Relaxed structures from a DFT study of these cases:
- MoO2Cl2 adsorbed on a full inhibitor layer of butyltrihydroxysilane (bound by Si(nBu)(OH)3 → SiC4H11O3* + ½ H2; 5.6 per nm²) on bare TiN(100)
- the reaction [C4H10O3Si]H* + MoO2Cl2 → [C4H10O3Si]MoOCl2(OH)* at a full inhibitor layer of butyltrihydroxysilane (bound by Si(nBu)(OH)3 → SiC4H11O3* + ½ H2; 5.6 per nm²) on bare TiN(100)
- the reaction MoO2Cl2 → MoO2Cl* + Cl* at a full inhibitor layer of butyltrihydroxysilane (bound by Si(nBu)(OH)3 → SiC4H11O3* + ½ H2; 5.6 per nm²) on bare TiN(100)
- MoO2Cl2 adsorbed on a full inhibitor layer of butyltrihydroxysilane (bound by Si(nBu)(OH)3 → SiC4H11O3* + ½ H2; 5.6 per nm²), less one molecule per cell, on bare TiN(100)
- the reaction [C4H10O3Si]H* + MoO2Cl2 → [C4H10O3Si]MoOCl2(OH)* at a full inhibitor layer of butyltrihydroxysilane (bound by Si(nBu)(OH)3 → SiC4H11O3* + ½ H2; 5.6 per nm²), less one molecule per cell, on bare TiN(100)
- the reaction MoO2Cl2 → MoO2Cl2* (between the inhibitors) at a full inhibitor layer of butyltrihydroxysilane (bound by Si(nBu)(OH)3 → SiC4H11O3* + ½ H2; 5.6 per nm²), less one molecule per cell, on bare TiN(100)
- the reaction MoO2Cl2 → MoO2Cl* + Cl* at a full inhibitor layer of butyltrihydroxysilane (bound by Si(nBu)(OH)3 → SiC4H11O3* + ½ H2; 5.6 per nm²), less one molecule per cell, on bare TiN(100)

They can include metastable forms and reference structures, such as a clean host or a free molecule. Learned potentials proposed many of the starting structures, and made any amorphous part.

A slab (C36Cl2H99MoN80O29Si9Ti80), relaxed in r2SCAN+rVV10 with the first 80 atoms held:
336
Lattice="13.3585 0 0 0 13.3585 0 0 0 30" pbc="T T F"
N 0 0 6
N 6.679 0 6
Ti 4.676 0.668 6
Ti 11.355 0.668 6
N 2.672 1.336 6
N 9.351 1.336 6
Ti 0.668 2.004 6
Ti 7.347 2.004 6
N 5.343 2.672 6
N 12.023 2.672 6
Ti 3.34 3.34 6
Ti 10.019 3.34 6
N 1.336 4.008 6
N 8.015 4.008 6
Ti 6.011 4.676 6
Ti 12.691 4.676 6
N 4.008 5.343 6
N 10.687 5.343 6
Ti 2.004 6.011 6
Ti 8.683 6.011 6
N 0 6.679 6
N 6.679 6.679 6
Ti 4.676 7.347 6
Ti 11.355 7.347 6
N 2.672 8.015 6
N 9.351 8.015 6
Ti 0.668 8.683 6
Ti 7.347 8.683 6
N 5.343 9.351 6
N 12.023 9.351 6
Ti 3.34 10.019 6
Ti 10.019 10.019 6
N 1.336 10.687 6
N 8.015 10.687 6
Ti 6.011 11.355 6
Ti 12.691 11.355 6
N 4.008 12.023 6
N 10.687 12.023 6
Ti 2.004 12.691 6
Ti 8.683 12.691 6
Ti 0 0 8.112
Ti 6.679 0 8.112
N 4.676 0.668 8.112
N 11.355 0.668 8.112
Ti 2.672 1.336 8.112
Ti 9.351 1.336 8.112
N 0.668 2.004 8.112
N 7.347 2.004 8.112
Ti 5.343 2.672 8.112
Ti 12.023 2.672 8.112
N 3.34 3.34 8.112
N 10.019 3.34 8.112
Ti 1.336 4.008 8.112
Ti 8.015 4.008 8.112
N 6.011 4.676 8.112
N 12.691 4.676 8.112
Ti 4.008 5.343 8.112
Ti 10.687 5.343 8.112
N 2.004 6.011 8.112
N 8.683 6.011 8.112
Ti 0 6.679 8.112
Ti 6.679 6.679 8.112
N 4.676 7.347 8.112
N 11.355 7.347 8.112
Ti 2.672 8.015 8.112
Ti 9.351 8.015 8.112
N 0.668 8.683 8.112
N 7.347 8.683 8.112
Ti 5.343 9.351 8.112
Ti 12.023 9.351 8.112
N 3.34 10.019 8.112
N 10.019 10.019 8.112
Ti 1.336 10.687 8.112
Ti 8.015 10.687 8.112
N 6.011 11.355 8.112
N 12.691 11.355 8.112
Ti 4.008 12.023 8.112
Ti 10.687 12.023 8.112
N 2.004 12.691 8.112
N 8.683 12.691 8.112
Ti 4.679 0.67 10.233
Ti 11.367 0.686 10.205
N 9.352 1.338 10.227
Ti 0.669 2.005 10.237
Ti 7.344 2.007 10.212
N 5.34 2.677 10.24
Ti 3.335 3.337 10.22
Ti 10.014 3.348 10.234
N 1.335 4.01 10.247
Ti 6.007 4.686 10.241
Ti 12.689 4.665 10.229
N 10.686 5.343 10.25
Ti 2.002 6.018 10.243
Ti 8.682 6.017 10.231
Ti 11.359 7.341 10.241
Ti 4.682 7.359 10.229
Ti 0.674 8.679 10.228
Ti 7.344 8.69 10.233
N 12.026 9.345 10.24
Ti 3.339 10.024 10.246
Ti 10.014 9.986 10.209
N 8.022 10.687 10.248
Ti 6.018 11.347 10.222
Ti 12.717 11.341 10.228
N 4.013 12.024 10.249
N 10.689 12.018 10.23
Ti 2.007 12.689 10.223
Ti 8.656 12.699 10.203
N 0.002 13.356 10.234
N 6.673 0.002 10.255
N 2.671 1.334 10.268
N 12.02 2.673 10.265
N 8.011 4.012 10.262
N 4.005 5.349 10.267
N -0.001 6.676 10.271
N 6.68 6.683 10.257
N 2.676 8.018 10.253
N 9.35 8.007 10.269
N 5.346 9.357 10.267
N 1.344 10.684 10.27
Ti 10.687 12.014 12.201
N 11.349 0.635 12.272
N 4.672 0.683 12.315
Ti 9.352 1.32 12.28
N 0.654 2.008 12.327
N 7.354 1.994 12.261
Ti 5.331 2.675 12.316
N 3.338 3.326 12.278
N 10.002 3.335 12.33
Ti 1.324 4.003 12.33
N 6 4.698 12.331
N 12.689 4.652 12.291
Ti 10.685 5.333 12.334
N 1.992 6.026 12.327
N 8.679 5.998 12.3
Ti 6.679 6.701 12.338
N 11.344 7.349 12.329
N 4.689 7.351 12.286
Ti 2.685 8.034 12.341
N 0.678 8.675 12.294
N 7.354 8.71 12.315
Ti 12.015 9.349 12.322
N 3.339 10.04 12.331
N 10.038 10.011 12.279
Ti 8.047 10.704 12.339
N 6.044 11.354 12.28
N 12.671 11.361 12.322
Ti 4.021 12.031 12.332
N 2.01 12.676 12.285
N 8.694 12.707 12.263
Ti 13.35 13.356 12.305
Ti 2.665 1.332 12.436
Ti 12.002 2.645 12.43
Ti 8.01 4.009 12.41
Ti 4.003 5.347 12.416
Ti 0.004 6.678 12.438
Ti 9.354 8.016 12.432
Ti 1.318 10.703 12.448
Ti 6.708 0.016 12.457
Ti 5.382 9.373 12.514
O 0.112 0.049 14.407
O 6.666 0.032 14.356
O 9.474 1.141 14.442
O 2.503 1.194 14.394
O 11.79 2.419 14.39
O 5.458 2.758 14.39
O 7.849 3.888 14.371
O 1.484 4.076 14.426
O 3.835 5.267 14.376
O 10.853 5.346 14.45
O 13.197 6.581 14.396
O 9.201 7.898 14.408
O 2.92 8.108 14.434
O 5.28 9.337 14.377
O 12.161 9.382 14.408
O 1.111 10.697 14.431
O 4.317 12.102 14.404
O 6.788 6.938 14.527
H 8.734 0.622 14.805
Cl 8.614 11.07 14.757
H 5.089 1.966 14.937
H 12.884 12.761 14.894
H 1.084 3.299 14.961
H 10.477 4.549 14.955
H 6.383 6.128 15.011
H 2.505 7.354 14.983
H 11.797 8.601 14.959
H 3.88 11.364 14.959
H 3.715 0.961 15.246
H 12.974 2.325 15.228
H 8.979 3.607 15.159
H 4.971 5.078 15.16
H 1.007 6.434 15.24
Si 1.241 0.838 15.339
Si 6.572 3.561 15.311
Si 2.59 4.897 15.345
H 10.371 7.721 15.258
Si 4.047 8.939 15.334
Si 13.204 10.267 15.333
H 2.37 10.424 15.266
Si 5.449 12.925 15.307
Si 10.557 2.039 15.365
Si 11.962 6.177 15.365
Si 8.056 7.456 15.443
O 9.823 3.446 15.737
O 5.847 4.972 15.711
O 12.276 11.609 15.707
O 4.595 0.913 15.753
O 0.493 2.243 15.757
O 1.871 6.308 15.782
O 11.222 7.578 15.809
H 8.014 9.693 15.845
O 3.249 10.322 15.76
H 11.329 11.439 15.814
H 8.525 5.228 16.313
O 7.833 8.859 16.413
H 7.294 1.577 16.503
H 3.402 2.955 16.555
H 12.852 4.263 16.567
H 4.816 7.002 16.587
H 0.672 8.392 16.623
H 6.084 10.954 16.559
H 2.052 12.278 16.594
H 11.397 0.187 16.735
C 7.061 2.603 16.822
C 8.451 6.216 16.76
C 5.932 12.006 16.833
C 11.089 1.219 16.929
C 3.12 3.972 16.854
C 12.507 5.259 16.87
C 4.562 8.032 16.861
C 0.39 9.422 16.882
C 1.752 13.296 16.865
H 8.023 3.017 17.14
H 9.462 6.45 17.1
H 6.926 12.36 17.137
H 2.685 0.421 17.18
H 12.012 1.738 17.215
H 4.059 4.439 17.17
H 0.054 5.777 17.209
H 5.513 8.487 17.166
H 1.336 9.899 17.167
H 6.558 5.743 17.708
H 3.972 11.734 17.714
H 5.169 2.118 17.764
H 1.235 3.445 17.792
H 10.648 4.599 17.774
H 2.643 7.598 17.775
H 13.228 12.754 17.807
H 9.224 0.681 17.907
H 11.872 8.928 17.857
C 6.127 2.564 18.036
C 7.528 6.158 17.986
Cl 9.451 11.166 18.021
C 4.954 12.109 18.013
C 10.131 1.256 18.123
C 2.179 3.92 18.063
C 11.551 5.144 18.062
C 3.607 8.029 18.06
C 12.817 9.418 18.097
C 0.801 13.265 18.065
H 0.525 0.93 18.345
H 9.806 2.287 18.304
H 4.813 13.161 18.287
H 5.91 3.587 18.362
H 1.935 4.941 18.38
H 11.233 6.144 18.374
H 7.264 7.167 18.353
H 3.405 9.061 18.373
Mo 8.577 9.073 18.407
H 12.572 10.448 18.381
H 8.313 4.354 18.832
O 9.904 8.076 18.759
H 6.981 0.772 18.853
H 3.075 2.156 18.887
H 12.535 3.44 18.919
H 4.411 6.225 18.894
H 5.597 10.277 18.89
H 0.355 7.68 18.978
H 1.73 11.553 18.955
C 6.739 1.786 19.195
C 2.808 3.164 19.228
C 12.209 4.437 19.241
C 8.122 5.384 19.153
C 4.184 7.244 19.233
C 5.453 11.313 19.208
H 11.198 13.072 19.158
C 0.109 8.707 19.281
C 1.445 12.568 19.257
C 10.791 0.704 19.383
H 9.096 5.811 19.401
H 7.696 2.241 19.466
H 3.754 3.646 19.498
H 13.124 4.976 19.513
H 5.143 7.687 19.525
H 1.069 9.19 19.499
H 6.449 11.673 19.491
H 2.383 13.079 19.502
H 11.651 1.335 19.634
O 7.477 9.155 19.696
H 4.891 1.237 20.194
H 0.981 2.549 20.228
H 10.399 3.757 20.226
H 6.238 4.995 20.168
H 2.304 6.715 20.183
H 3.568 10.882 20.195
H 12.988 11.966 20.28
C 5.85 1.707 20.427
C 7.23 5.399 20.386
C 3.259 7.183 20.44
H 11.68 8.128 20.359
C 4.542 11.32 20.426
H 9.005 13.313 20.352
C 1.918 3.064 20.458
C 11.31 4.313 20.462
C 12.607 8.676 20.535
C 0.557 12.503 20.49
C 9.855 0.602 20.578
H 0.286 0.146 20.835
H 5.64 2.701 20.829
H 1.663 4.054 20.844
H 11.01 5.297 20.83
H 7.097 6.42 20.752
H 3.041 8.185 20.819
H 4.369 12.333 20.797
H 9.464 1.581 20.866
H 12.336 9.687 20.85
H 6.324 1.121 21.217
H 7.663 4.805 21.193
H 4.985 10.738 21.236
H 2.414 2.51 21.258
H 11.817 3.791 21.276
H 3.706 6.609 21.254
H 1.06 11.99 21.312
H 10.372 0.185 21.444
H 13.136 8.2 21.364

A slab (C36Cl2H99MoN80O29Si9Ti80, net moment 1 μB), relaxed in r2SCAN+rVV10 with the first 80 atoms held:
336
Lattice="13.3585 0 0 0 13.3585 0 0 0 30" pbc="T T F"
N 0 0 6
N 6.679 0 6
Ti 4.676 0.668 6
Ti 11.355 0.668 6
N 2.672 1.336 6
N 9.351 1.336 6
Ti 0.668 2.004 6
Ti 7.347 2.004 6
N 5.343 2.672 6
N 12.023 2.672 6
Ti 3.34 3.34 6
Ti 10.019 3.34 6
N 1.336 4.008 6
N 8.015 4.008 6
Ti 6.011 4.676 6
Ti 12.691 4.676 6
N 4.008 5.343 6
N 10.687 5.343 6
Ti 2.004 6.011 6
Ti 8.683 6.011 6
N 0 6.679 6
N 6.679 6.679 6
Ti 4.676 7.347 6
Ti 11.355 7.347 6
N 2.672 8.015 6
N 9.351 8.015 6
Ti 0.668 8.683 6
Ti 7.347 8.683 6
N 5.343 9.351 6
N 12.023 9.351 6
Ti 3.34 10.019 6
Ti 10.019 10.019 6
N 1.336 10.687 6
N 8.015 10.687 6
Ti 6.011 11.355 6
Ti 12.691 11.355 6
N 4.008 12.023 6
N 10.687 12.023 6
Ti 2.004 12.691 6
Ti 8.683 12.691 6
Ti 0 0 8.112
Ti 6.679 0 8.112
N 4.676 0.668 8.112
N 11.355 0.668 8.112
Ti 2.672 1.336 8.112
Ti 9.351 1.336 8.112
N 0.668 2.004 8.112
N 7.347 2.004 8.112
Ti 5.343 2.672 8.112
Ti 12.023 2.672 8.112
N 3.34 3.34 8.112
N 10.019 3.34 8.112
Ti 1.336 4.008 8.112
Ti 8.015 4.008 8.112
N 6.011 4.676 8.112
N 12.691 4.676 8.112
Ti 4.008 5.343 8.112
Ti 10.687 5.343 8.112
N 2.004 6.011 8.112
N 8.683 6.011 8.112
Ti 0 6.679 8.112
Ti 6.679 6.679 8.112
N 4.676 7.347 8.112
N 11.355 7.347 8.112
Ti 2.672 8.015 8.112
Ti 9.351 8.015 8.112
N 0.668 8.683 8.112
N 7.347 8.683 8.112
Ti 5.343 9.351 8.112
Ti 12.023 9.351 8.112
N 3.34 10.019 8.112
N 10.019 10.019 8.112
Ti 1.336 10.687 8.112
Ti 8.015 10.687 8.112
N 6.011 11.355 8.112
N 12.691 11.355 8.112
Ti 4.008 12.023 8.112
Ti 10.687 12.023 8.112
N 2.004 12.691 8.112
N 8.683 12.691 8.112
Ti 4.678 0.67 10.232
Ti 11.367 0.686 10.206
N 9.352 1.338 10.228
Ti 0.668 2.005 10.236
Ti 7.344 2.007 10.211
N 5.341 2.677 10.24
Ti 3.335 3.337 10.219
Ti 10.014 3.348 10.233
N 1.335 4.01 10.247
Ti 6.007 4.686 10.24
Ti 12.689 4.666 10.228
N 10.686 5.343 10.25
Ti 2.002 6.019 10.242
Ti 8.683 6.018 10.231
Ti 11.359 7.341 10.241
Ti 4.683 7.359 10.228
Ti 0.674 8.68 10.228
Ti 7.345 8.689 10.231
N 12.026 9.345 10.242
Ti 3.339 10.024 10.245
Ti 10.014 9.985 10.209
N 8.022 10.687 10.247
Ti 6.018 11.347 10.22
Ti 12.717 11.341 10.227
N 4.012 12.024 10.249
N 10.689 12.018 10.232
Ti 2.006 12.689 10.223
Ti 8.656 12.698 10.202
N 0.002 13.356 10.235
N 6.672 0.002 10.254
N 2.671 1.334 10.267
N 12.02 2.673 10.265
N 8.012 4.012 10.262
N 4.005 5.349 10.267
N -0.001 6.676 10.271
N 6.681 6.684 10.258
N 2.677 8.019 10.253
N 9.35 8.007 10.27
N 5.346 9.357 10.266
N 1.344 10.684 10.27
Ti 10.687 12.013 12.204
N 11.349 0.635 12.272
N 4.671 0.683 12.314
Ti 9.353 1.321 12.282
N 0.654 2.008 12.327
N 7.354 1.994 12.26
Ti 5.331 2.675 12.318
N 3.338 3.325 12.278
N 10.003 3.335 12.33
Ti 1.324 4.002 12.331
N 6 4.698 12.331
N 12.689 4.652 12.29
Ti 10.685 5.333 12.335
N 1.992 6.026 12.327
N 8.68 5.998 12.299
Ti 6.679 6.702 12.344
N 11.344 7.35 12.329
N 4.69 7.35 12.286
Ti 2.686 8.034 12.343
N 0.679 8.675 12.294
N 7.354 8.71 12.313
Ti 12.016 9.35 12.328
N 3.34 10.04 12.331
N 10.038 10.01 12.278
Ti 8.043 10.703 12.344
N 6.042 11.354 12.276
N 12.671 11.361 12.322
Ti 4.02 12.03 12.333
N 2.01 12.675 12.285
N 8.694 12.709 12.259
Ti 13.35 13.355 12.308
Ti 2.665 1.332 12.44
Ti 12.002 2.644 12.432
Ti 8.01 4.009 12.413
Ti 4.004 5.347 12.418
Ti 0.005 6.678 12.441
Ti 9.354 8.016 12.444
Ti 6.708 0.017 12.46
Ti 5.383 9.373 12.516
Ti 1.318 10.703 12.453
O 0.109 0.047 14.411
O 6.659 0.037 14.352
O 9.481 1.139 14.444
O 2.501 1.19 14.392
O 11.793 2.421 14.389
O 5.459 2.757 14.39
O 7.848 3.884 14.367
O 1.485 4.074 14.426
O 3.833 5.267 14.372
O 10.855 5.346 14.448
O 13.198 6.578 14.394
O 9.2 7.893 14.408
O 2.923 8.107 14.434
O 5.281 9.336 14.374
O 12.171 9.383 14.409
O 1.114 10.696 14.429
O 4.318 12.101 14.402
O 6.794 6.941 14.527
Cl 8.554 11.069 14.721
H 8.761 0.597 14.812
H 5.09 1.964 14.936
H 12.884 12.763 14.907
H 1.087 3.297 14.961
H 10.477 4.55 14.955
H 6.388 6.131 15.01
H 2.509 7.353 14.984
H 11.798 8.604 14.961
H 3.884 11.361 14.958
H 3.716 0.958 15.248
H 12.979 2.326 15.23
H 8.981 3.606 15.158
H 4.976 5.076 15.158
H 1.011 6.433 15.242
Si 1.242 0.835 15.342
Si 6.573 3.559 15.311
Si 2.592 4.895 15.345
H 10.373 7.722 15.26
Si 4.053 8.935 15.337
Si 13.218 10.255 15.343
H 2.378 10.422 15.266
Si 5.45 12.922 15.309
Si 10.562 2.04 15.367
Si 11.963 6.178 15.366
Si 8.057 7.461 15.458
O 9.826 3.448 15.731
O 5.849 4.971 15.707
O 12.316 11.603 15.74
O 4.596 0.911 15.753
O 0.498 2.242 15.757
O 1.875 6.307 15.781
O 11.227 7.581 15.803
O 3.257 10.32 15.757
H 8 9.689 15.851
H 11.417 11.439 16.064
H 8.54 5.228 16.316
O 7.842 8.861 16.418
H 7.302 1.577 16.502
H 3.403 2.952 16.555
H 12.859 4.265 16.564
H 4.825 6.998 16.587
H 0.685 8.361 16.615
H 6.084 10.95 16.559
H 2.047 12.274 16.6
H 11.414 0.201 16.741
C 7.064 2.602 16.822
C 8.449 6.213 16.767
C 5.935 12.002 16.833
C 11.097 1.229 16.932
C 3.124 3.97 16.854
C 12.51 5.258 16.869
C 4.574 8.029 16.86
C 0.414 9.392 16.877
C 1.754 13.295 16.868
H 8.023 3.02 17.141
H 9.454 6.46 17.116
H 6.931 12.352 17.136
H 2.692 0.415 17.178
H 12.016 1.757 17.219
H 4.065 4.436 17.167
H 0.054 5.779 17.208
H 5.528 8.482 17.159
H 1.366 9.862 17.153
H 6.565 5.693 17.711
H 3.977 11.727 17.717
H 5.172 2.114 17.761
H 1.237 3.455 17.794
H 10.652 4.592 17.773
H 2.66 7.598 17.787
H 13.232 12.769 17.819
H 9.234 0.679 17.907
H 11.903 8.915 17.875
Cl 9.566 11.172 17.878
C 6.129 2.559 18.035
C 7.521 6.137 17.992
C 4.958 12.107 18.013
C 10.136 1.261 18.125
C 2.186 3.923 18.064
C 11.554 5.139 18.061
C 3.627 8.029 18.065
C 12.855 9.396 18.103
C 0.809 13.272 18.073
H 9.805 2.29 18.304
H 4.812 13.159 18.283
H 0.542 0.939 18.354
H 5.914 3.581 18.365
H 1.949 4.945 18.383
H 11.233 6.138 18.373
H 7.244 7.14 18.355
H 3.428 9.061 18.378
Mo 8.659 9.088 18.416
H 12.623 10.428 18.39
O 9.977 8.059 18.747
H 6.983 0.763 18.845
H 8.343 4.346 18.84
H 3.069 2.151 18.883
H 12.541 3.436 18.917
H 4.436 6.225 18.897
H 5.621 10.283 18.896
H 0.387 7.652 18.976
H 1.729 11.554 18.958
C 6.742 1.775 19.191
C 2.811 3.161 19.226
C 12.215 4.433 19.238
C 8.133 5.373 19.157
C 4.211 7.245 19.236
C 5.462 11.317 19.21
H 11.211 13.083 19.159
C 0.153 8.681 19.28
C 1.452 12.57 19.262
C 10.796 0.711 19.385
H 9.098 5.821 19.404
H 7.699 2.23 19.464
H 3.762 3.635 19.494
H 13.129 4.973 19.509
H 5.172 7.689 19.521
H 1.12 9.155 19.489
H 6.454 11.687 19.495
H 2.393 13.075 19.506
H 11.65 1.35 19.643
O 7.538 9.224 19.69
H 4.891 1.228 20.186
H 0.982 2.562 20.231
H 10.406 3.753 20.227
H 6.253 4.963 20.174
H 2.335 6.721 20.198
H 3.577 10.872 20.192
H 12.992 11.978 20.287
H 9.014 13.297 20.342
C 5.852 1.692 20.422
C 7.242 5.375 20.392
C 3.293 7.186 20.448
H 11.726 8.128 20.372
C 4.548 11.317 20.426
C 1.925 3.066 20.458
C 11.318 4.309 20.46
C 12.663 8.658 20.542
C 0.565 12.51 20.496
C 9.856 0.596 20.575
H 0.302 0.153 20.843
H 5.647 2.684 20.831
H 1.682 4.057 20.849
H 11.019 5.294 20.828
H 7.101 6.394 20.762
H 3.082 8.188 20.831
H 4.366 12.328 20.798
H 9.452 1.57 20.864
H 12.413 9.673 20.864
H 6.324 1.098 21.207
H 7.681 4.783 21.197
H 4.994 10.736 21.236
H 2.418 2.505 21.255
H 11.826 3.787 21.274
H 3.744 6.609 21.258
H 1.066 11.992 21.317
H 10.371 0.181 21.443
H 13.193 8.171 21.364
